Relaxed structures from a DFT study of one Ti atom on free-standing monolayer 1H-WS2 with a vacancy of one W and all its six S neighbours

They can include metastable forms and reference structures, such as a clean host or a free molecule. Learned potentials proposed many of the starting structures, and made any amorphous part.

A slab (S48TiW26, net moment 2 μB), relaxed in r2SCAN+rVV10:
75
Lattice="14.2655 8.2362 0 -14.2655 8.2362 0 0 0 17" pbc="T T F"
S -4.779 4.549 6.828
S 1.511 4.49 6.846
S 7.928 10.086 6.828
S -3.141 12.905 6.846
S 2.939 1.736 6.858
S -1.56 4.472 6.853
S 4.695 4.546 6.873
S 7.899 4.588 6.868
S -6.402 7.334 6.863
S -3.193 7.306 6.87
S -0.032 7.324 6.868
S 3.127 7.324 6.867
S 6.334 7.334 6.87
S 9.604 7.337 6.854
S -9.681 7.364 6.87
S -8.017 10.077 6.875
S -4.787 10.089 6.867
S -1.598 10.12 6.873
S 1.522 10.127 6.875
S 4.705 10.099 6.863
S 6.283 12.835 6.862
S 3.039 12.924 6.87
S -0.042 13.045 6.858
S 11.325 9.924 6.96
W -1.322 2.639 8.421
W 1.356 2.666 8.39
W 4.627 2.71 8.424
W -3.187 5.425 8.404
W -6.373 5.492 8.415
W -0.033 5.456 8.419
W 3.114 5.467 8.418
W 6.304 5.489 8.422
W 9.516 5.522 8.419
W 11.311 8.048 8.422
W -11.329 8.154 8.418
W -8.016 8.247 8.421
W -4.794 8.24 8.42
W -1.61 8.254 8.421
W 1.544 8.263 8.426
W 4.724 8.254 8.42
W 7.965 8.27 8.405
W -6.392 10.99 8.426
W -3.186 11.028 8.418
W 3.107 11.041 8.421
W 6.315 10.995 8.415
W 9.526 10.963 8.351
W -0.041 11.096 8.424
W 4.663 13.771 8.418
W -1.639 13.951 8.389
W 1.532 13.956 8.418
Ti 14.202 8.262 8.888
S -4.758 4.513 9.944
S 7.97 10.086 9.944
S 2.897 1.713 9.975
S -1.581 4.432 9.96
S 1.512 4.469 9.959
S 4.692 4.55 9.973
S 7.905 4.594 9.979
S -6.4 7.327 9.973
S -3.196 7.289 9.963
S -0.034 7.316 9.979
S 3.13 7.32 9.977
S 6.347 7.345 9.964
S -9.679 7.359 9.97
S 9.629 7.375 9.96
S -8.018 10.071 9.976
S -4.782 10.087 9.976
S -1.602 10.12 9.973
S 1.527 10.131 9.976
S 4.712 10.101 9.973
S 6.284 12.835 9.966
S -3.122 12.915 9.959
S 3.045 12.925 9.969
S -0.043 13.093 9.975
S 12.338 9.341 10.172

A slab (S48TiW26), relaxed in r2SCAN+rVV10:
75
Lattice="14.2655 8.2362 0 -14.2655 8.2362 0 0 0 17" pbc="T T F"
S -9.614 7.319 6.845
S 9.612 7.319 6.845
S -1.559 10.078 6.827
S 1.558 10.078 6.827
S -1.546 4.425 6.869
S 1.544 4.425 6.869
S -4.727 4.51 6.874
S 4.725 4.51 6.874
S -6.352 7.301 6.865
S -3.159 7.28 6.862
S -0.001 7.279 6.861
S 3.157 7.28 6.862
S 6.35 7.301 6.865
S -11.286 9.933 6.857
S 11.284 9.932 6.857
S -7.974 10.048 6.872
S 7.972 10.048 6.871
S -4.74 10.073 6.869
S 4.738 10.073 6.869
S -6.336 12.801 6.867
S 6.334 12.802 6.867
S -3.102 12.905 6.852
S 3.1 12.905 6.852
S -0.001 13.1 6.958
W -0.001 11.025 8.35
W -1.406 2.604 8.417
W 1.404 2.604 8.417
W -3.143 5.426 8.42
W -0.001 5.408 8.417
W 3.141 5.426 8.42
W -6.331 5.46 8.424
W 6.329 5.46 8.424
W -11.271 8.096 8.388
W 11.269 8.096 8.388
W -7.966 8.218 8.417
W -4.748 8.22 8.419
W -1.579 8.226 8.414
W 1.577 8.227 8.414
W 4.746 8.22 8.419
W 7.964 8.218 8.417
W -9.598 10.907 8.422
W 9.596 10.907 8.422
W -6.352 10.97 8.42
W -3.114 11.019 8.403
W 3.112 11.019 8.403
W 6.35 10.97 8.42
W -4.718 13.735 8.417
W 4.716 13.735 8.417
W -1.633 14.026 8.421
W 1.631 14.027 8.421
Ti 0.001 16.423 8.891
S -1.539 10.115 9.943
S 1.537 10.115 9.943
S -1.543 4.429 9.968
S 1.541 4.429 9.968
S -4.721 4.512 9.974
S 4.72 4.512 9.975
S -9.632 7.33 9.957
S -6.354 7.306 9.975
S -3.155 7.285 9.972
S -0.001 7.279 9.965
S 3.153 7.285 9.972
S 6.352 7.306 9.975
S 9.63 7.33 9.957
S -11.326 9.906 9.974
S 11.325 9.906 9.974
S -7.972 10.043 9.971
S 7.97 10.043 9.971
S -4.724 10.079 9.963
S 4.722 10.079 9.962
S -6.328 12.804 9.978
S 6.326 12.804 9.978
S -3.057 12.907 9.959
S 3.055 12.907 9.959
S -0.001 14.271 10.173

A slab (S48TiW26), relaxed in r2SCAN+rVV10:
75
Lattice="14.2655 8.2362 0 -14.2655 8.2362 0 0 0 17" pbc="T T F"
S -2.946 1.7 6.945
S 2.944 1.7 6.945
S -1.543 4.474 6.934
S 1.541 4.473 6.934
S -7.922 4.573 6.95
S 7.92 4.573 6.95
S -9.62 7.335 6.933
S 9.618 7.335 6.933
S -3.107 12.899 6.932
S 3.105 12.899 6.932
S -0.001 13.072 6.942
S -4.717 4.517 6.96
S 4.715 4.517 6.96
S -6.354 7.311 6.953
S -3.156 7.314 6.954
S -0.001 7.325 6.95
S 3.154 7.314 6.954
S 6.352 7.311 6.953
S -7.996 10.062 6.96
S -4.759 10.082 6.953
S -1.554 10.129 6.96
S 1.553 10.129 6.96
S 4.757 10.082 6.953
S 7.994 10.062 6.96
W -1.367 2.65 8.476
W 1.366 2.649 8.476
W -4.636 2.676 8.507
W 4.634 2.676 8.507
W -3.141 5.449 8.502
W -0.001 5.449 8.495
W 3.139 5.449 8.502
W -9.547 5.512 8.493
W -6.324 5.469 8.508
W 6.322 5.469 8.508
W 9.545 5.512 8.493
W -11.287 8.096 8.475
W 11.285 8.095 8.475
W -7.977 8.231 8.501
W -4.756 8.236 8.508
W 4.754 8.236 8.509
W 7.975 8.231 8.501
W -1.575 8.262 8.508
W 1.573 8.262 8.509
W -6.368 10.978 8.508
W -3.151 11.028 8.5
W 3.149 11.028 8.501
W 6.367 10.978 8.508
W -0.001 11.122 8.506
W -1.614 13.963 8.472
W 1.613 13.963 8.472
Ti -0.001 0.011 9.13
S -1.538 4.456 10.04
S 1.536 4.456 10.04
S -9.638 7.339 10.04
S 9.636 7.339 10.039
S -3.092 12.912 10.037
S 3.09 12.912 10.038
S -2.857 1.649 10.068
S 2.856 1.649 10.068
S -4.708 4.519 10.057
S 4.706 4.519 10.057
S -7.935 4.581 10.058
S 7.933 4.581 10.058
S -6.361 7.315 10.06
S -3.156 7.307 10.06
S -0.001 7.312 10.058
S 3.154 7.307 10.06
S 6.359 7.315 10.06
S -7.999 10.053 10.057
S -4.751 10.087 10.06
S -1.561 10.138 10.056
S 1.558 10.138 10.056
S 4.749 10.087 10.06
S 7.998 10.053 10.057
S -0.001 13.182 10.066

A slab (S48TiW26), relaxed in r2SCAN+rVV10:
75
Lattice="14.2655 8.2362 0 -14.2655 8.2362 0 0 0 17" pbc="T T F"
S -4.741 4.544 6.948
S -1.556 4.456 6.946
S 1.553 4.457 6.945
S 4.735 4.541 6.949
S -7.95 4.59 6.945
S 7.949 4.592 6.947
S -9.641 7.347 6.943
S -6.369 7.324 6.945
S -3.165 7.303 6.945
S -0.002 7.292 6.947
S 3.16 7.304 6.945
S 6.358 7.325 6.945
S 9.628 7.355 6.946
S -7.967 10.067 6.947
S -4.746 10.083 6.945
S -1.566 10.101 6.948
S 1.563 10.101 6.947
S 4.738 10.089 6.945
S 7.959 10.07 6.948
S -3.083 12.898 6.945
S 3.082 12.912 6.943
S -2.994 1.728 6.956
S -11.278 9.957 6.951
S 0.003 13.024 6.951
W -1.428 2.648 8.5
W 1.432 2.646 8.5
W -4.694 2.709 8.5
W -0.001 5.424 8.5
W -9.566 5.523 8.5
W -6.346 5.485 8.5
W -3.154 5.451 8.5
W 3.15 5.452 8.5
W 6.341 5.486 8.5
W 9.567 5.525 8.5
W -11.285 8.128 8.5
W 11.258 8.148 8.5
Ti -14.182 8.188 8.5
W -7.981 8.241 8.5
W -4.76 8.236 8.5
W -1.581 8.238 8.5
W 1.576 8.24 8.5
W 4.752 8.24 8.5
W 7.967 8.242 8.5
W -9.579 10.939 8.5
W -6.348 10.987 8.5
W -3.146 11.018 8.5
W 3.138 11.026 8.5
W 6.342 10.989 8.5
W 0.002 11.062 8.5
W -1.576 13.909 8.5
W 1.583 13.945 8.5
S -2.994 1.728 10.043
S -11.277 9.957 10.049
S 0.003 13.024 10.049
S -4.741 4.544 10.052
S -1.556 4.456 10.054
S 1.553 4.457 10.055
S 4.735 4.541 10.052
S -7.95 4.59 10.055
S 7.949 4.592 10.053
S -9.641 7.347 10.057
S -6.369 7.324 10.055
S -3.165 7.303 10.055
S -0.002 7.292 10.053
S 3.16 7.304 10.055
S 6.358 7.325 10.055
S 9.629 7.355 10.054
S -7.966 10.067 10.053
S -4.746 10.083 10.055
S -1.565 10.101 10.052
S 1.563 10.101 10.053
S 4.738 10.089 10.055
S 7.959 10.07 10.052
S -3.084 12.898 10.055
S 3.082 12.912 10.057

A slab (S48W26), relaxed in r2SCAN+rVV10:
74
Lattice="14.2655 8.2362 0 -14.2655 8.2362 0 0 0 17" pbc="T T F"
S -1.586 4.499 6.909
S -4.788 4.571 6.905
S -9.599 7.325 6.942
S 9.568 7.347 6.909
S 11.197 9.999 6.938
S 7.905 10.083 6.905
S 6.308 12.821 6.947
S 3.114 12.873 6.942
S 2.845 1.672 7.011
S 1.461 4.488 6.963
S 4.651 4.529 6.984
S 7.88 4.603 6.979
S -3.202 7.345 6.961
S -0.054 7.333 6.979
S 3.091 7.309 6.98
S 6.295 7.322 6.961
S -6.388 7.352 6.96
S -8.039 10.089 6.982
S -4.793 10.127 6.98
S 1.501 10.139 6.982
S 4.697 10.078 6.96
S -1.605 10.166 6.984
S -3.164 12.949 6.963
S -0.033 13.159 7.011
W 9.519 10.967 8.411
W -1.488 2.722 8.456
W 1.237 2.74 8.513
W 4.591 2.696 8.528
W -3.2 5.45 8.484
W -6.363 5.496 8.503
W -0.079 5.46 8.532
W 3.065 5.451 8.533
W 6.27 5.491 8.527
W 9.49 5.56 8.532
W -11.191 8.036 8.512
W 11.156 8.149 8.456
W -7.996 8.247 8.523
W 4.702 8.242 8.521
W -4.795 8.265 8.521
W -1.629 8.283 8.527
W 1.518 8.269 8.535
W 7.938 8.269 8.484
W -6.41 11.009 8.535
W 3.117 11.023 8.523
W 6.316 10.985 8.503
W -3.196 11.079 8.533
W -0.047 11.134 8.528
W 4.718 13.739 8.517
W 1.702 13.896 8.512
W -1.762 14.018 8.513
S 13.531 8.651 8.77
S 2.832 1.675 10.035
S -4.753 4.505 10.025
S 7.98 10.086 10.025
S -0.042 13.168 10.035
S -1.661 4.407 10.061
S 1.451 4.477 10.094
S 4.653 4.531 10.077
S 7.876 4.616 10.09
S -9.608 7.325 10.095
S -6.383 7.331 10.073
S -3.209 7.306 10.061
S -0.068 7.33 10.09
S 3.102 7.313 10.082
S 6.325 7.348 10.061
S 9.61 7.457 10.061
S -8.043 10.08 10.076
S -4.791 10.115 10.082
S 1.506 10.148 10.076
S 4.717 10.085 10.073
S -1.605 10.163 10.077
S 6.323 12.812 10.069
S 3.11 12.881 10.095
S -3.16 12.963 10.094
